Relaxed structures: I-42d CdSnP2(110) on Pbam Bi2Al4O9(100)

2 cells of CdSnP2(110) on 2 of Bi2Al4O9(100), with [1-10] along [010]; the film is strained by −1.8% and −3.1% in the plane and +1.8% along its normal. The learned potential PET-MAD placed the film on the substrate, for up to three pairs of terminations. DFT then relaxed up to 6 Å on each side of the interface, with the rest of the substrate held and the rest of the film rigid, and the same atoms of each slab alone.

The interface (40 Al, 20 Bi, 22 Cd, 90 O, 44 P and 22 Sn atoms), relaxed in r2SCAN+rVV10:
238
Lattice="0 8.1016 0 -11.3532 0 0 0 0 57.6" pbc="T T F"
Bi -11.352 1.064 7.196
Bi -5.675 1.064 7.196
O -5.676 7.503 8.409
O 0.001 7.503 8.409
O -9.983 1.789 8.52
O -7.049 1.779 8.524
O -4.306 1.789 8.52
O -1.372 1.779 8.524
O -8.516 7.452 8.61
O -2.84 7.452 8.61
Al -8.516 2.262 9.293
Al -2.839 2.262 9.293
Al -9.917 7.83 9.574
Al -7.113 7.832 9.571
Al -4.24 7.83 9.574
Al -1.436 7.832 9.571
O -8.516 3.84 9.914
O -2.839 3.84 9.914
O -5.678 0.478 10.647
O -0.001 0.478 10.647
O -8.52 0.953 10.614
O -2.843 0.953 10.614
O -9.905 6.399 10.716
O -7.126 6.402 10.716
O -4.228 6.399 10.716
O -1.449 6.402 10.716
Al -8.514 5.299 10.839
Al -2.838 5.299 10.839
Bi -5.677 2.693 10.966
Bi 0 2.693 10.966
Bi -5.677 6.749 12.241
Bi -0.001 6.749 12.241
Al -8.516 1.318 12.385
Al -2.839 1.318 12.385
O -5.676 4.592 12.428
O 0 4.592 12.428
O -8.515 4.758 12.508
O -2.839 4.758 12.508
O -9.947 2.356 12.564
O -7.085 2.356 12.561
O -4.27 2.356 12.564
O -1.408 2.356 12.561
O -8.515 0 13.529
O -2.838 0 13.529
Al -9.876 4.051 13.529
Al -7.154 4.051 13.529
Al -4.199 4.051 13.529
Al -1.477 4.051 13.529
O -9.932 5.721 14.503
O -7.098 5.721 14.503
O -4.256 5.721 14.503
O -1.421 5.721 14.503
O -8.515 3.345 14.586
O -2.838 3.345 14.586
O -5.677 3.496 14.63
O 0 3.496 14.63
Al -8.515 6.788 14.674
Al -2.838 6.788 14.674
Bi -5.677 1.337 14.813
Bi 0 1.337 14.813
Bi -5.677 5.388 16.092
Bi 0 5.388 16.092
Al -8.515 2.737 16.232
Al -2.838 2.737 16.232
O -8.515 7.396 16.319
O -2.838 7.396 16.319
O -5.677 7.547 16.275
O 0 7.547 16.275
O -9.932 1.67 16.403
O -7.098 1.67 16.403
O -4.256 1.67 16.403
O -1.421 1.67 16.403
Al -9.876 0 17.377
Al -7.154 0 17.377
Al -4.199 0 17.377
Al -1.477 0 17.377
O -8.515 4.051 17.377
O -2.838 4.051 17.377
O -8.515 0.706 18.434
O -2.838 0.706 18.434
O -9.932 6.432 18.35
O -7.098 6.432 18.35
O -4.256 6.432 18.35
O -1.421 6.432 18.35
O -5.677 0.554 18.478
O 0 0.554 18.478
Al -8.515 5.364 18.521
Al -2.838 5.364 18.521
Bi -5.677 2.713 18.661
Bi 0 2.713 18.661
Bi -5.677 6.764 19.94
Bi 0 6.764 19.94
Al -8.515 1.313 20.08
Al -2.838 1.313 20.08
O -5.677 4.605 20.123
O 0 4.605 20.123
O -8.515 4.757 20.167
O -2.838 4.757 20.167
O -9.932 2.381 20.251
O -7.098 2.381 20.251
O -4.256 2.381 20.251
O -1.421 2.381 20.251
O -8.515 0 21.224
O -2.838 0 21.224
Al -9.876 4.051 21.224
Al -7.154 4.051 21.224
Al -4.199 4.051 21.224
Al -1.477 4.051 21.224
O -2.839 3.317 22.235
O -9.928 5.727 22.197
O -7.114 5.725 22.205
O -4.265 5.706 22.214
O -1.411 5.706 22.227
O -8.52 3.346 22.279
O -11.349 3.5 22.334
O -5.679 3.502 22.33
Al -2.84 6.759 22.336
Al -8.523 6.807 22.385
Bi -11.302 1.344 22.526
Bi -5.681 1.347 22.492
Bi -11.286 5.341 23.805
Bi -5.739 5.345 23.803
Al -8.517 2.746 23.935
Al -2.835 2.728 23.878
O -5.678 7.551 23.91
O -4.196 1.6 24.04
O -1.464 1.609 24.04
O -7.118 1.658 24.049
O -8.546 7.433 24.035
O -11.338 7.545 23.96
O -9.914 1.662 24.113
O -2.849 7.211 24.1
O -2.852 4.156 24.863
Al -7.11 0.055 24.984
O -8.512 4.11 25.011
Al -9.928 0.032 25.088
Al -4.302 0.069 25.068
Al -1.363 0.095 25.069
Al -2.868 5.768 25.372
O -7.093 6.464 25.919
O -4.327 6.441 26.002
O -1.382 6.442 25.953
Al -8.485 5.4 26.129
O -9.93 6.412 26.098
O -11.328 0.522 26.241
O -5.698 0.562 26.172
O -2.821 0.607 26.19
O -8.506 0.686 26.214
Bi -5.799 7.062 27.537
Bi -0.155 6.982 27.574
P -8.205 0.674 27.802
P -2.764 0.697 27.859
Sn -4.165 2.891 28.165
P -7.981 4.797 28.496
P -2.033 4.493 28.648
Cd -9.218 2.693 28.97
Cd -3.242 6.65 29.205
Sn -8.826 6.926 29.475
P -5.079 2.299 30.632
Cd -6.52 4.358 30.78
Sn -6.681 0.371 30.901
Sn -0.95 4.495 30.861
P -10.769 2.51 30.958
P -10.815 6.539 31.011
P -5.088 6.495 30.999
Cd -0.828 0.483 31.284
Cd -3.982 2.515 32.939
P -2.291 4.442 33.015
P -7.919 4.513 33.023
P -7.948 0.496 33.076
Sn -9.403 2.507 33.097
Sn -3.759 6.448 33.102
P -2.447 0.471 33.175
Cd -9.427 6.55 33.158
Cd -6.635 0.465 35.2
Sn -0.945 0.473 35.209
P -10.826 2.472 35.172
P -5.163 2.518 35.244
Sn -6.622 4.524 35.209
Cd -0.958 4.516 35.2
P -5.149 6.522 35.172
P -10.839 6.569 35.244
P -2.325 0.492 37.297
Cd -9.473 2.489 37.341
Sn -3.784 2.498 37.332
P -8.002 4.543 37.297
Sn -9.46 6.549 37.332
Cd -3.796 6.54 37.341
P -7.986 0.446 37.368
P -2.309 4.497 37.368
P -5.149 2.472 39.429
P -10.826 6.522 39.429
Sn -6.622 0.473 39.466
Cd -0.958 0.465 39.457
P -10.839 2.518 39.501
Cd -6.635 4.516 39.457
Sn -0.945 4.524 39.466
P -5.163 6.569 39.501
P -2.309 0.446 41.625
P -8.002 0.492 41.554
Sn -9.46 2.498 41.589
Cd -3.796 2.489 41.598
P -7.986 4.497 41.625
P -2.325 4.543 41.554
Cd -9.473 6.54 41.598
Sn -3.784 6.549 41.589
Cd -6.635 0.465 43.714
Sn -0.945 0.473 43.723
P -10.826 2.472 43.687
Sn -6.622 4.524 43.723
Cd -0.958 4.516 43.714
P -5.149 6.522 43.687
P -5.163 2.518 43.758
P -10.839 6.569 43.758
Cd -9.437 2.483 45.808
Sn -3.769 2.503 45.823
Cd -3.76 6.534 45.808
Sn -9.446 6.554 45.823
P -7.95 0.437 45.886
P -2.292 0.498 45.855
P -7.968 4.548 45.855
P -2.273 4.488 45.886
P -5.176 2.494 47.89
P -10.852 6.544 47.89
Sn -6.559 0.43 47.994
P -10.807 2.439 47.983
Sn -0.882 4.481 47.994
P -5.131 6.49 47.983
Cd -1.037 0.457 48.143
Cd -6.714 4.508 48.143
Cd -3.407 2.411 49.667
Sn -9.011 2.576 49.686
Cd -9.083 6.462 49.667
Sn -3.334 6.627 49.686
P -7.771 0.491 50.2
P -2.094 4.542 50.2
P -2.135 0.429 50.506
P -7.812 4.48 50.506

The strained slab of I-42d CdSnP2(110) alone (22 Cd, 44 P and 22 Sn atoms), relaxed in r2SCAN+rVV10:
88
Lattice="0 8.1016 0 -11.3532 0 0 0 0 35.84" pbc="T T F"
P -2.135 0.477 6.862
P -7.811 4.528 6.862
P -7.775 0.413 7.162
P -2.098 4.464 7.163
Sn -3.328 2.378 7.704
Cd -9.066 2.544 7.707
Sn -9.005 6.429 7.704
Cd -3.389 6.595 7.707
Cd -1.056 0.474 9.236
Cd -6.732 4.525 9.236
Sn -6.57 0.479 9.368
P -5.149 2.534 9.393
Sn -0.894 4.529 9.369
P -10.825 6.585 9.393
P -10.846 2.469 9.477
P -5.17 6.52 9.477
P -2.297 0.423 11.528
P -7.955 0.475 11.481
P -7.974 4.474 11.528
P -2.278 4.525 11.481
Sn -9.445 2.462 11.553
Cd -3.771 2.488 11.574
Cd -9.448 6.538 11.574
Sn -3.769 6.513 11.553
P -10.829 2.451 13.627
P -5.152 6.502 13.627
Cd -6.638 0.445 13.655
Sn -0.949 0.452 13.664
P -5.166 2.498 13.699
Sn -6.625 4.503 13.664
Cd -0.962 4.495 13.655
P -10.842 6.549 13.699
P -7.989 0.425 15.823
P -2.329 0.471 15.752
Cd -9.476 2.468 15.796
Sn -3.787 2.477 15.787
P -8.005 4.522 15.752
P -2.312 4.476 15.823
Sn -9.464 6.528 15.787
Cd -3.8 6.519 15.796
Cd -0.962 0.445 17.912
Sn -6.625 0.452 17.921
P -5.152 2.451 17.884
Cd -6.638 4.495 17.912
Sn -0.949 4.503 17.921
P -10.829 6.502 17.884
P -10.842 2.498 17.956
P -5.166 6.549 17.956
P -8.005 0.471 20.009
Sn -9.464 2.477 20.044
P -2.329 4.522 20.009
Sn -3.787 6.528 20.044
P -2.312 0.425 20.08
Cd -3.8 2.468 20.053
P -7.989 4.476 20.08
Cd -9.476 6.519 20.053
P -10.829 2.451 22.142
P -5.152 6.502 22.142
Cd -6.638 0.445 22.169
Sn -0.949 0.452 22.178
P -5.166 2.498 22.213
Sn -6.625 4.503 22.178
Cd -0.962 4.495 22.169
P -10.842 6.549 22.213
P -7.953 0.416 24.341
P -2.295 0.477 24.31
Cd -9.44 2.462 24.263
Sn -3.773 2.483 24.278
P -7.972 4.528 24.31
P -2.276 4.467 24.341
Sn -9.449 6.533 24.278
Cd -3.763 6.513 24.263
P -5.179 2.473 26.345
P -10.856 6.524 26.345
Sn -6.562 0.409 26.449
P -10.811 2.418 26.438
Sn -0.885 4.46 26.449
P -5.134 6.469 26.438
Cd -1.041 0.436 26.598
Cd -6.717 4.487 26.598
Cd -3.41 2.39 28.122
Sn -9.014 2.555 28.141
Cd -9.087 6.441 28.122
Sn -3.337 6.606 28.141
P -7.774 0.47 28.655
P -2.097 4.521 28.655
P -2.139 0.409 28.961
P -7.815 4.459 28.961
